Relaxed crystal structures

GeSe2 (I-42d), relaxed in r2SCAN:
{"group": "I-42d", "cell": {"a": 5.977, "c": 9.493}, "sites": [["Ge", "4a", 0, 0, 0], ["Se", "8d", 0.2358, 0.25, 0.125]]}

Ag2Se (Pnma), relaxed in r2SCAN:
{"group": "Pnma", "cell": {"a": 7.16, "b": 4.888, "c": 6.993}, "sites": [["Ag", "4c", 0.0762, 0.25, 0.2016], ["Ag", "4c", 0.3897, 0.25, 0.9296], ["Se", "4c", 0.2826, 0.25, 0.5303]]}

Hg4GeS6 (Cc), relaxed in r2SCAN:
{"group": "Cc", "cell": {"a": 12.489, "b": 7.253, "c": 12.514, "beta": 109.6}, "sites": [["Hg", "4a", 0, 0.0622, 0], ["Hg", "4a", 0.1332, 0.3021, 0.3456], ["Hg", "4a", 0.3156, 0.3794, 0.6941], ["Hg", "4a", 0.3354, 0.0966, 0.0059], ["Ge", "4a", 0.0631, 0.2324, 0.755], ["S", "4a", 0.1119, 0.4811, 0.6772], ["S", "4a", 0.1364, 0.2727, 0.9406], ["S", "4a", 0.1377, 0.0123, 0.2043], ["S", "4a", 0.3206, 0.2512, 0.5058], ["S", "4a", 0.3768, 0.2607, 0.2009], ["S", "4a", 0.4445, 0.2661, 0.8855]]}

Ag2GeSeS2 (Cmc21), relaxed in r2SCAN:
{"group": "Cmc2_1", "cell": {"a": 11.936, "b": 7.112, "c": 6.657}, "sites": [["Ag", "8b", 0.168, 0.1433, 0], ["Ge", "4a", 0, 0.3345, 0.4582], ["Se", "4a", 0, 0.3469, 0.8294], ["S", "8b", 0.1554, 0.1906, 0.3753]]}
